Relaxed structures from a DFT study of C on Si's site near the interface of SiO2 on the polar faces of 4H-SiC

They can include metastable forms and reference structures, such as a clean host or a free molecule. Learned potentials proposed many of the starting structures, and made any amorphous part.

A periodic cell (C92H8O63Si119), relaxed in HSE06:
282
Lattice="11.0972 0 0 -0.4268 11.089 0 -0.8096 0.6209 25.9901" pbc="T T T"
C 4.069 4.662 0.522
C 7.968 1.01 0.738
C 4.931 1.63 0.66
C 3.201 7.615 0.657
C 10.824 0.105 0.794
C 1.878 2.39 0.771
C 9.987 3.088 0.816
C 7.028 3.872 0.796
C 0.908 5.323 0.751
C 6.372 6.903 0.784
C 0.199 8.294 0.819
C 8.237 8.813 0.783
C 5.304 9.81 0.796
C 2.316 10.559 0.771
C 9.027 6.224 0.92
Si 3.631 2.904 1.247
Si 2.732 5.859 1.189
Si 5.777 5.151 1.312
Si 4.936 8.072 1.348
Si 7.042 10.263 1.285
Si 1.451 0.657 1.395
Si 6.599 2.151 1.361
Si 0.59 3.587 1.401
Si 8.699 4.368 1.426
C 7.866 7.314 1.369
Si 1.913 8.815 1.361
Si 9.961 9.461 1.391
Si 4.034 11.038 1.372
Si 9.621 1.375 1.516
Si -0.282 6.621 1.471
C 7.876 7.314 3.025
C 2.747 5.838 3.133
C 6.595 2.143 3.243
C 3.621 2.895 3.169
C 5.727 5.105 3.2
C 4.881 8.066 3.221
C 1.91 8.802 3.242
C 7.038 10.307 3.191
C 4.036 11.031 3.247
C 1.469 0.665 3.269
C 9.601 1.387 3.344
C 0.618 3.606 3.274
C 8.733 4.35 3.282
C -0.218 6.572 3.309
C 10.004 9.518 3.264
Si 5.312 3.381 3.844
Si 2.341 4.121 3.827
Si 7.441 5.611 3.809
Si 4.448 6.335 3.822
Si 9.563 7.797 3.845
Si 6.609 8.553 3.785
Si 6.173 0.42 3.861
Si 3.187 1.174 3.86
Si 0.211 1.892 3.927
Si 8.296 2.628 3.898
Si 10.445 4.841 3.898
Si 1.499 7.07 3.858
Si 3.613 9.302 3.867
Si 0.621 10.021 3.883
Si 8.729 10.745 3.897
C 5.317 3.375 5.741
C 2.346 4.12 5.735
C 7.446 5.609 5.713
C 4.452 6.337 5.721
C 1.495 7.069 5.748
C 9.57 7.799 5.739
C 6.605 8.549 5.699
C 6.173 0.408 5.75
C 3.187 1.167 5.76
C 0.203 1.892 5.797
C 8.297 2.628 5.773
C 10.446 4.843 5.77
C 3.613 9.298 5.757
C 0.624 10.023 5.774
C 8.727 10.751 5.774
Si 5.735 5.111 6.344
Si 1.485 0.662 6.402
Si 9.58 1.391 6.383
Si 6.587 2.13 6.375
Si 3.616 2.888 6.385
Si 0.643 3.623 6.38
Si 8.727 4.363 6.358
Si 2.764 5.839 6.38
Si -0.22 6.576 6.356
Si 7.866 7.324 6.353
Si 4.894 8.06 6.353
Si 1.912 8.793 6.387
Si 10.009 9.523 6.384
Si 7.02 10.266 6.38
Si 4.041 11.02 6.388
C 8.731 4.356 8.237
C 5.732 5.109 8.229
C -0.211 6.581 8.234
C 7.865 7.329 8.227
C 1.483 0.665 8.289
C 9.579 1.385 8.252
C 6.583 2.12 8.255
C 3.617 2.881 8.281
C 0.648 3.624 8.254
C 2.763 5.838 8.274
C 4.894 8.06 8.251
C 1.912 8.793 8.275
C 10.014 9.528 8.27
C 7.017 10.271 8.273
C 4.038 11.016 8.282
Si 10.042 3.102 8.84
Si 6.994 3.853 8.826
Si 9.165 6.112 8.815
Si 7.877 0.911 8.907
Si 4.886 1.647 8.936
Si 1.913 2.397 8.921
Si 4.039 4.604 8.909
Si 1.055 5.344 8.902
Si 6.168 6.827 8.879
Si 3.195 7.562 8.908
Si 0.202 8.297 8.893
Si 8.3 9.041 8.894
Si 5.313 9.778 8.914
Si 2.336 10.518 8.912
Si -0.661 11.26 8.9
C 10.055 3.088 10.7
C 6.986 3.842 10.676
C 9.166 6.116 10.662
C 7.881 0.916 10.817
C 1.911 2.405 10.824
C 4.043 4.604 10.814
C 1.055 5.338 10.81
C 6.169 6.825 10.774
C 3.199 7.563 10.812
C 0.198 8.29 10.782
C 8.299 9.04 10.788
C 5.313 9.778 10.818
C 2.332 10.519 10.799
C -0.664 11.268 10.79
C 4.883 1.645 10.863
Si 8.735 4.349 11.083
Si 1.475 0.67 11.402
Si 9.59 1.419 11.446
Si 6.609 2.158 11.443
Si 0.606 3.616 11.45
Si 5.776 5.087 11.38
Si 2.769 5.838 11.445
Si -0.254 6.556 11.388
Si 7.886 7.293 11.378
Si 1.902 8.793 11.412
Si 10.018 9.537 11.387
Si 7.023 10.274 11.434
Si 3.605 2.896 11.495
Si 4.906 8.054 11.457
Si 4.026 10.992 11.477
C 8.743 4.331 12.806
C 1.479 0.671 13.259
C 5.822 5.074 13.259
C 2.789 5.851 13.349
C -0.281 6.524 13.287
C 7.905 7.261 13.272
C 1.883 8.788 13.287
C 10.021 9.551 13.256
C 7.023 10.274 13.324
C 9.586 1.445 13.422
C 6.625 2.171 13.373
C 0.567 3.618 13.403
C 4.924 8.047 13.398
C 4.024 10.973 13.401
C 3.586 2.915 13.456
Si 10.197 4.785 13.835
Si 7.643 5.429 13.781
Si 9.601 7.806 13.835
Si 8.36 2.875 13.864
Si 4.56 6.29 13.913
Si 1.425 7.063 13.886
Si 0.622 10.039 13.878
Si 8.733 10.766 13.923
Si 6.173 0.426 13.965
Si 3.164 1.141 13.957
Si 0.228 1.865 13.989
Si 5.353 3.408 13.952
Si 2.249 4.191 14.036
Si 6.67 8.518 13.952
Si 3.56 9.206 14.031
C 8.723 4.4 15.123
H 1.268 7.13 15.334
O 4.798 6.151 15.542
O 9.546 7.932 15.464
O 0.676 10.205 15.522
O 6.067 0.454 15.583
O 2.953 1.022 15.587
O 5.518 3.621 15.582
O 7 8.55 15.582
O 3.334 8.928 15.649
O 8.742 10.5 15.553
O 0.427 1.645 15.65
O 1.993 4.481 15.652
Si 8.495 8.989 16.118
Si 1.532 0.534 16.216
H 8.706 4.44 16.208
Si 5.188 4.904 16.511
H 10.381 1.742 17.101
Si 2.403 5.127 17.09
O 2.45 6.742 17.085
Si 3.083 8.239 17.112
Si 6.215 0.746 17.151
O 7.442 1.772 17.347
O 3.881 4.559 17.394
O 6.271 5.267 17.647
O 8.763 8.926 17.684
O 4.88 1.445 17.763
O 4.536 8.184 17.804
O 1.23 11.48 17.818
O 6.069 10.398 17.855
O 10.008 1.53 17.965
O 2.086 9.088 18.063
O 1.513 4.585 18.327
Si 8.601 2.145 18.408
O 8.716 3.766 18.534
Si 5.585 9.066 18.643
O 8.955 6.467 18.724
Si 8.401 7.978 18.936
Si 1.493 10.313 18.942
O 6.791 8.069 19.041
Si 4.55 2.21 19.158
Si 5.874 5.031 19.241
O 2.992 2.612 19.301
O 5.484 3.478 19.412
Si 8.692 5.064 19.504
Si 1.881 3.718 19.661
H 4.821 5.928 19.707
O 0.091 10.015 19.676
O 8.169 1.448 19.805
O 4.888 9.56 19.998
O 7.211 5.228 20.133
O 0.524 3.013 20.194
O 2.535 10.649 20.16
O 4.962 1.166 20.311
O 9.068 8.588 20.259
O 9.771 4.839 20.678
Si 4.079 10.761 20.688
Si -0.99 9.68 20.828
O 2.415 4.675 20.885
Si 8.678 1.145 21.302
Si -0.515 3.585 21.31
O 9.257 10.963 21.323
O 9.547 2.442 21.755
O 0.99 6.67 21.814
O -0.233 9.012 22.096
O 7.369 0.905 22.246
Si 1.64 5.236 22.202
O 4.546 10.661 22.239
O 0.416 4.187 22.512
Si 0.169 7.636 22.818
Si 5.645 11.496 23.11
O 9.904 6.868 23.302
O 2.548 5.496 23.518
O 5.232 1.545 23.865
O 1.166 7.903 24.074
O 8.757 4.521 24.177
O 6.692 8.231 24.227
O 4.123 3.697 24.254
O 2.633 1.571 24.381
O 9.746 2.063 24.366
O 5.095 5.991 24.373
O 3.977 8.179 24.377
O 2.372 10.102 24.356
O 8.699 10.374 24.439
O 6.183 10.63 24.359
O -0.015 11.272 24.365
Si 3.69 5.177 24.63
Si 9.487 5.952 24.562
Si 4.083 2.196 24.767
Si 2.46 8.552 24.803
Si 5.388 7.507 24.878
Si 7.317 9.607 24.889
Si 1.494 11.317 24.919
Si 9.617 11.651 24.929
Si 8.771 3.153 25.086
O -0.181 5.722 25.336
O 7.438 2.145 25.363
O 8.45 6.836 25.472
H 0.988 3.016 25.667
H 6.259 4.495 25.693
H -0.641 8.861 25.716
H 4.472 10.434 25.694

A periodic cell (C92H8O63Si119, charge -1, net moment 1 μB), relaxed in HSE06:
282
Lattice="11.0972 0 0 -0.4268 11.089 0 -0.8096 0.6209 25.9901" pbc="T T T"
C 4.05 4.668 0.523
C 7.945 1.049 0.743
C 4.907 1.637 0.681
C 0.955 5.293 0.668
C 3.174 7.635 0.652
C 10.794 0.145 0.817
C 1.852 2.396 0.788
C 9.951 3.139 0.841
C 6.979 3.884 0.819
C 6.306 6.934 0.847
C 0.177 8.378 0.784
C 8.199 8.846 0.837
C 5.28 9.835 0.812
C 2.295 10.579 0.78
Si 10.655 6.621 1.002
Si 2.708 5.871 1.182
C 8.822 6.268 1.204
Si 3.602 2.916 1.252
Si 5.738 5.166 1.338
Si 7.018 10.295 1.301
Si 1.427 0.675 1.408
Si 6.569 2.172 1.379
Si 0.571 3.62 1.395
Si 8.633 4.428 1.442
Si 4.889 8.1 1.37
Si 1.874 8.831 1.361
Si 9.939 9.49 1.415
Si 4.005 11.054 1.388
Si 9.592 1.421 1.526
C 7.772 7.346 1.465
C 2.725 5.857 3.128
C 7.801 7.368 3.104
C 3.594 2.912 3.177
C 5.692 5.124 3.223
C -0.254 6.582 3.175
C 4.84 8.095 3.244
C 1.878 8.819 3.242
C 7.002 10.338 3.21
C 1.44 0.682 3.282
C 6.564 2.162 3.262
C 0.59 3.627 3.271
C 8.691 4.357 3.308
C 9.973 9.539 3.28
C 4.003 11.048 3.263
C 9.569 1.407 3.357
Si 2.309 4.144 3.817
Si 10.419 4.896 3.848
Si 7.409 5.632 3.828
Si 4.41 6.359 3.828
Si 1.424 7.071 3.799
Si 9.557 7.785 3.802
Si 6.559 8.594 3.825
Si 6.139 0.444 3.873
Si 3.155 1.193 3.865
Si 0.181 1.918 3.924
Si 8.267 2.648 3.912
Si 5.281 3.401 3.852
Si 3.568 9.318 3.875
Si 0.59 10.034 3.882
Si 8.7 10.763 3.904
C 2.319 4.137 5.733
C 7.414 5.624 5.731
C 4.423 6.357 5.732
C 1.461 7.083 5.725
C 9.546 7.811 5.726
C 6.567 8.576 5.73
C 6.142 0.427 5.765
C 3.159 1.185 5.768
C 0.175 1.909 5.8
C 8.267 2.64 5.789
C 5.288 3.392 5.753
C 10.418 4.864 5.751
C 3.579 9.316 5.768
C 0.596 10.039 5.777
C 8.697 10.767 5.784
Si 8.705 4.381 6.349
Si 5.705 5.128 6.347
Si -0.247 6.59 6.336
Si 7.843 7.343 6.346
Si 1.455 0.677 6.398
Si 9.553 1.405 6.384
Si 6.559 2.147 6.38
Si 3.586 2.906 6.383
Si 0.611 3.646 6.364
Si 2.728 5.86 6.366
Si 4.86 8.078 6.362
Si 1.878 8.8 6.375
Si 9.981 9.53 6.373
Si 6.99 10.287 6.39
Si 4.01 11.036 6.39
C 0.623 3.639 8.25
C 8.71 4.369 8.239
C 5.707 5.122 8.236
C -0.235 6.593 8.228
C 7.843 7.343 8.228
C 1.458 0.678 8.291
C 9.556 1.398 8.258
C 6.558 2.134 8.264
C 3.592 2.895 8.285
C 2.736 5.852 8.271
C 4.867 8.074 8.261
C 1.886 8.804 8.274
C 9.99 9.539 8.269
C 6.993 10.288 8.285
C 4.013 11.03 8.289
Si 10.02 3.116 8.836
Si 6.973 3.868 8.824
Si 9.144 6.125 8.808
Si 7.854 0.925 8.909
Si 4.861 1.66 8.935
Si 1.887 2.411 8.914
Si 4.013 4.619 8.904
Si 1.03 5.357 8.893
Si 6.146 6.841 8.875
Si 3.168 7.574 8.904
Si 0.177 8.307 8.886
Si 8.278 9.053 8.891
Si 5.289 9.792 8.915
Si 2.311 10.529 8.908
Si -0.685 11.27 8.896
C 10.037 3.097 10.7
C 6.968 3.853 10.677
C 9.148 6.125 10.661
C 7.863 0.927 10.821
C 1.891 2.415 10.823
C 4.023 4.615 10.814
C 1.036 5.347 10.809
C 6.151 6.835 10.775
C 3.178 7.572 10.813
C 0.179 8.299 10.782
C 8.281 9.049 10.788
C 5.294 9.789 10.821
C 2.312 10.528 10.8
C -0.684 11.277 10.792
C 4.863 1.655 10.865
Si 8.718 4.359 11.078
Si 1.456 0.679 11.398
Si 9.573 1.429 11.444
Si 6.591 2.169 11.44
Si 0.588 3.626 11.445
Si 5.757 5.097 11.374
Si 2.749 5.848 11.44
Si -0.272 6.565 11.382
Si 7.869 7.302 11.372
Si 1.882 8.802 11.409
Si 10 9.545 11.384
Si 7.008 10.282 11.429
Si 3.585 2.906 11.488
Si 4.887 8.063 11.452
Si 4.008 11.001 11.473
C 8.728 4.338 12.803
C 1.465 0.678 13.258
C 5.807 5.08 13.256
C 2.774 5.859 13.348
C -0.295 6.53 13.284
C 7.891 7.267 13.269
C 1.869 8.795 13.287
C 10.007 9.557 13.256
C 7.013 10.277 13.318
C 9.572 1.451 13.427
C 6.61 2.177 13.373
C 0.552 3.626 13.404
C 4.91 8.054 13.396
C 4.012 10.979 13.4
C 3.572 2.923 13.451
Si 10.182 4.792 13.832
Si 7.628 5.435 13.777
Si 9.587 7.811 13.829
Si 8.346 2.881 13.862
Si 5.339 3.414 13.947
Si 4.547 6.296 13.909
Si 1.41 7.069 13.883
Si 6.656 8.523 13.947
Si 0.609 10.045 13.874
Si 8.72 10.77 13.923
Si 6.166 0.426 13.954
Si 3.152 1.148 13.95
Si 0.215 1.871 13.988
Si 2.238 4.196 14.028
Si 3.548 9.211 14.027
C 8.707 4.407 15.121
H 1.252 7.136 15.332
O 4.795 6.159 15.539
O 9.534 7.931 15.46
O 0.669 10.209 15.519
O 6.095 0.425 15.573
O 2.948 1.029 15.581
O 5.509 3.625 15.578
O 1.996 4.478 15.647
O 6.987 8.548 15.578
O 3.332 8.927 15.648
O 8.728 10.497 15.555
O 0.422 1.649 15.65
Si 8.482 8.984 16.115
Si 1.529 0.537 16.21
H 8.69 4.444 16.206
Si 5.191 4.912 16.505
Si 6.248 0.701 17.14
H 10.401 1.726 17.105
Si 2.404 5.125 17.082
O 2.437 6.741 17.081
Si 3.087 8.23 17.107
O 7.476 1.718 17.358
O 3.887 4.574 17.393
O 6.282 5.264 17.637
O 4.911 1.407 17.727
O 8.752 8.905 17.681
O 4.543 8.154 17.794
O 6.088 10.354 17.848
O 1.241 11.477 17.807
O 10.038 1.5 17.97
O 2.103 9.088 18.063
O 1.521 4.557 18.309
Si 8.629 2.108 18.419
O 8.723 3.733 18.505
Si 5.59 9.031 18.642
O 8.962 6.441 18.715
Si 8.408 7.952 18.935
Si 1.504 10.314 18.934
Si 4.575 2.174 19.115
O 6.796 8.037 19.053
O 3.008 2.539 19.201
Si 5.894 5.006 19.232
O 5.488 3.454 19.374
Si 8.715 5.027 19.483
Si 1.924 3.652 19.609
O 0.09 10.02 19.643
H 4.853 5.906 19.715
O 8.217 1.424 19.827
O 4.88 9.533 19.985
O 7.235 5.18 20.121
O 0.568 2.959 20.151
O 9.088 8.567 20.248
O 2.542 10.648 20.155
O 4.991 1.142 20.275
O 9.814 4.786 20.628
Si 4.092 10.748 20.678
O 2.545 4.557 20.823
Si -0.956 9.647 20.818
Si 8.724 1.118 21.33
Si -0.45 3.556 21.276
O 9.289 10.918 21.349
O 1.307 6.682 21.648
O 9.624 2.409 21.753
O -0.129 8.944 22.018
Si 1.788 5.197 22.114
O 4.568 10.661 22.221
O 7.402 0.891 22.266
O 0.522 4.194 22.419
Si 0.39 7.562 22.662
O -0.845 6.571 22.997
Si 5.67 11.461 23.126
O 2.648 5.427 23.457
O 5.247 1.485 23.907
O 1.3 7.847 23.975
O 8.853 4.585 24.191
O 4.216 3.685 24.289
O 6.187 10.527 24.325
O 2.648 1.582 24.381
O 9.728 2.1 24.385
Si 9.856 5.9 24.412
O 5.101 6.014 24.413
O 6.8 8.133 24.36
O 4.04 8.247 24.407
O 2.336 10.113 24.354
O -0.03 11.329 24.373
O 8.691 10.403 24.479
Si 3.722 5.157 24.646
Si 4.104 2.182 24.793
Si 2.495 8.568 24.8
Si 5.409 7.515 24.949
Si 7.349 9.576 24.946
Si 1.48 11.341 24.931
Si 10.028 0.601 24.96
Si 8.776 3.217 25.105
O 0.11 5.448 25.259
O 9.336 7.117 25.286
O 7.428 2.196 25.366
H 0.964 3.027 25.684
H 6.217 4.505 25.718
H -0.631 9.115 25.687
H 4.449 10.453 25.71

A periodic cell (C92H8O63Si119, charge -2), relaxed in HSE06:
282
Lattice="11.0972 0 0 -0.4268 11.089 0 -0.8096 0.6209 25.9901" pbc="T T T"
C 4.047 4.656 0.54
C 7.969 1.067 0.722
C 4.939 1.648 0.697
C 3.184 7.644 0.663
C 8.267 8.802 0.736
C 10.824 0.187 0.814
C 1.871 2.433 0.786
C 7.022 3.911 0.836
C 0.868 5.41 0.785
C 6.34 6.917 0.793
C 5.305 9.83 0.767
C 2.311 10.598 0.779
C 9.975 3.152 0.881
C 9.04 6.214 0.861
C 0.211 8.342 0.861
Si 2.698 5.889 1.177
Si 7.078 10.261 1.182
Si 3.626 2.92 1.26
Si 5.763 5.176 1.32
C 7.892 7.317 1.329
Si 4.93 8.094 1.333
Si 1.441 0.701 1.398
Si 6.608 2.188 1.379
Si 0.575 3.654 1.389
Si 8.713 4.471 1.409
Si 1.905 8.849 1.369
Si 9.957 9.505 1.357
Si 4.039 11.054 1.368
Si 9.618 1.436 1.509
Si 10.746 6.659 1.467
C 7.864 7.344 3.024
C 2.735 5.867 3.14
C 3.613 2.918 3.188
C 5.712 5.133 3.218
C 4.869 8.097 3.221
C 7.037 10.333 3.151
C 1.466 0.699 3.282
C 6.589 2.172 3.264
C 0.612 3.649 3.282
C 8.716 4.384 3.301
C -0.244 6.618 3.33
C 1.907 8.836 3.259
C 9.995 9.559 3.261
C 4.033 11.051 3.252
C 9.588 1.424 3.353
Si 6.178 0.439 3.839
Si 5.305 3.408 3.846
Si 2.331 4.152 3.824
Si 7.435 5.644 3.803
Si 4.435 6.366 3.814
Si 1.477 7.1 3.846
Si 9.544 7.836 3.835
Si 6.606 8.584 3.755
Si 3.183 1.197 3.858
Si 0.2 1.93 3.916
Si 8.29 2.668 3.895
Si 10.425 4.883 3.89
Si 3.606 9.327 3.864
Si 0.608 10.051 3.874
Si 8.717 10.777 3.873
C 6.167 0.429 5.747
C 2.338 4.144 5.744
C 7.434 5.636 5.723
C 4.441 6.363 5.727
C 9.555 7.83 5.747
C 6.594 8.577 5.695
C 3.181 1.189 5.767
C 0.195 1.918 5.8
C 8.287 2.654 5.783
C 5.307 3.399 5.752
C 10.436 4.869 5.779
C 1.485 7.094 5.753
C 3.604 9.322 5.765
C 0.613 10.048 5.778
C 8.714 10.778 5.77
Si 8.716 4.388 6.35
Si 5.725 5.136 6.337
Si -0.233 6.603 6.344
Si 7.853 7.351 6.344
Si 4.887 8.084 6.343
Si 1.474 0.686 6.393
Si 9.569 1.415 6.371
Si 6.58 2.151 6.365
Si 3.608 2.911 6.38
Si 0.632 3.649 6.372
Si 2.753 5.865 6.372
Si 1.901 8.816 6.377
Si 9.996 9.55 6.373
Si 7.011 10.288 6.366
Si 4.036 11.042 6.379
C 8.721 4.374 8.242
C 5.721 5.126 8.233
C -0.222 6.601 8.235
C 7.853 7.348 8.229
C 1.474 0.684 8.291
C 9.57 1.403 8.252
C 6.573 2.136 8.257
C 3.607 2.898 8.286
C 0.638 3.643 8.257
C 2.753 5.856 8.278
C 4.885 8.078 8.253
C 1.902 8.812 8.277
C 10.004 9.548 8.272
C 7.008 10.289 8.274
C 4.03 11.034 8.285
Si 10.031 3.119 8.834
Si 6.984 3.87 8.82
Si 9.155 6.13 8.808
Si 7.868 0.927 8.899
Si 4.876 1.663 8.93
Si 1.903 2.414 8.915
Si 4.029 4.622 8.904
Si 1.044 5.362 8.895
Si 6.158 6.844 8.872
Si 3.185 7.58 8.9
Si 0.191 8.315 8.885
Si 8.29 9.059 8.886
Si 5.304 9.795 8.907
Si 2.327 10.536 8.905
Si -0.671 11.278 8.893
C 10.046 3.099 10.7
C 6.976 3.853 10.676
C 9.156 6.127 10.661
C 7.872 0.927 10.818
C 1.902 2.416 10.826
C 4.032 4.615 10.817
C 1.046 5.349 10.81
C 6.159 6.836 10.774
C 3.189 7.574 10.812
C 0.189 8.303 10.782
C 8.29 9.052 10.787
C 5.304 9.79 10.819
C 2.322 10.531 10.799
C -0.674 11.28 10.792
C 4.873 1.655 10.865
Si 8.726 4.36 11.076
Si 1.466 0.681 11.398
Si 9.581 1.429 11.443
Si 6.6 2.168 11.438
Si 0.596 3.626 11.444
Si 5.766 5.098 11.374
Si 2.759 5.849 11.44
Si -0.263 6.567 11.38
Si 7.876 7.304 11.369
Si 1.892 8.805 11.406
Si 10.008 9.548 11.381
Si 7.015 10.284 11.428
Si 3.595 2.906 11.491
Si 4.896 8.065 11.451
Si 4.016 11.002 11.472
C 8.733 4.336 12.802
C 1.47 0.676 13.258
C 5.813 5.079 13.257
C 2.779 5.857 13.35
C -0.289 6.529 13.282
C 7.896 7.267 13.264
C 1.874 8.794 13.285
C 10.011 9.556 13.253
C 7.015 10.277 13.32
C 9.577 1.448 13.43
C 6.616 2.174 13.374
C 0.556 3.623 13.403
C 4.914 8.052 13.396
C 4.013 10.977 13.399
C 3.575 2.919 13.458
Si 10.187 4.791 13.83
Si 7.633 5.435 13.776
Si 9.591 7.81 13.825
Si 8.35 2.88 13.863
Si 5.344 3.412 13.949
Si 4.551 6.294 13.912
Si 1.415 7.069 13.882
Si 6.66 8.52 13.944
Si 0.613 10.043 13.873
Si 8.723 10.766 13.926
Si 6.164 0.425 13.959
Si 3.154 1.143 13.959
Si 0.22 1.868 13.992
Si 2.238 4.195 14.034
Si 3.551 9.208 14.031
C 8.713 4.408 15.12
H 1.254 7.138 15.33
O 4.793 6.151 15.539
O 9.538 7.925 15.454
O 0.665 10.201 15.518
O 6.06 0.426 15.575
O 2.943 1.014 15.59
O 5.512 3.621 15.579
O 1.976 4.476 15.649
O 6.988 8.538 15.573
O 3.328 8.916 15.649
O 8.729 10.485 15.556
O 0.427 1.642 15.652
Si 8.482 8.971 16.118
Si 1.523 0.522 16.226
H 8.696 4.446 16.206
Si 5.179 4.902 16.51
Si 6.213 0.695 17.148
H 10.377 1.738 17.086
Si 2.387 5.112 17.094
O 2.433 6.728 17.078
Si 3.076 8.221 17.113
O 7.437 1.719 17.342
O 3.869 4.551 17.381
O 6.258 5.257 17.648
O 8.747 8.872 17.679
O 4.873 1.382 17.753
O 4.528 8.15 17.802
O 6.074 10.341 17.832
O 1.217 11.447 17.823
O 9.999 1.478 17.934
O 2.082 9.07 18.059
O 1.506 4.557 18.324
Si 8.596 2.079 18.412
O 8.688 3.703 18.517
Si 5.58 9.028 18.648
O 8.93 6.396 18.703
Si 8.392 7.913 18.933
O 6.78 8.021 19.037
Si 1.484 10.28 18.961
Si 4.535 2.158 19.144
O 2.975 2.557 19.234
Si 5.864 4.988 19.242
O 5.466 3.434 19.367
Si 8.682 4.995 19.501
Si 1.869 3.654 19.647
H 4.811 5.879 19.718
O 0.086 9.957 19.68
O 8.183 1.356 19.792
O 4.883 9.544 19.988
O 0.506 2.939 20.138
O 7.201 5.166 20.129
O 9.077 8.505 20.242
O 2.534 10.617 20.164
O 4.945 1.137 20.308
O 9.767 4.745 20.65
Si 4.079 10.732 20.718
O 2.433 4.561 20.881
Si -0.978 9.577 20.853
Si 8.673 1.043 21.308
Si -0.519 3.491 21.292
O 9.252 10.86 21.312
O 9.556 2.339 21.731
O 1.065 6.572 21.787
O -0.209 8.874 22.073
O 7.348 0.835 22.211
Si 1.637 5.122 22.204
O 4.541 10.623 22.253
O 0.431 4.054 22.472
Si 0.154 7.469 22.814
O 9.995 6.556 23.198
Si 5.725 11.318 23.177
O 2.504 5.286 23.552
O 5.325 1.339 24.021
O 1.187 7.791 24.04
O 6.622 8.017 24.216
O 6.357 10.336 24.24
O 4.269 3.637 24.281
O 2.188 10.082 24.33
O 2.732 1.558 24.382
O 9.695 2.34 24.419
O 4.978 5.987 24.38
O 3.917 8.225 24.38
O -0.026 11.592 24.366
O 8.477 4.905 24.455
O 8.705 10.63 24.464
O 8.912 8.162 24.577
Si 3.674 5.077 24.657
Si 9.217 6.509 24.717
Si 4.183 2.137 24.809
Si 2.39 8.547 24.793
Si 7.651 9.289 24.781
Si 9.999 0.795 24.933
Si 5.301 7.496 24.887
Si 1.46 11.38 24.92
Si 8.69 3.427 25.136
O 7.402 2.304 25.381
O -0.386 6.057 25.416
H 0.986 3.051 25.68
H 6.249 4.546 25.734
H 4.454 10.426 25.664
H -0.657 8.894 25.759
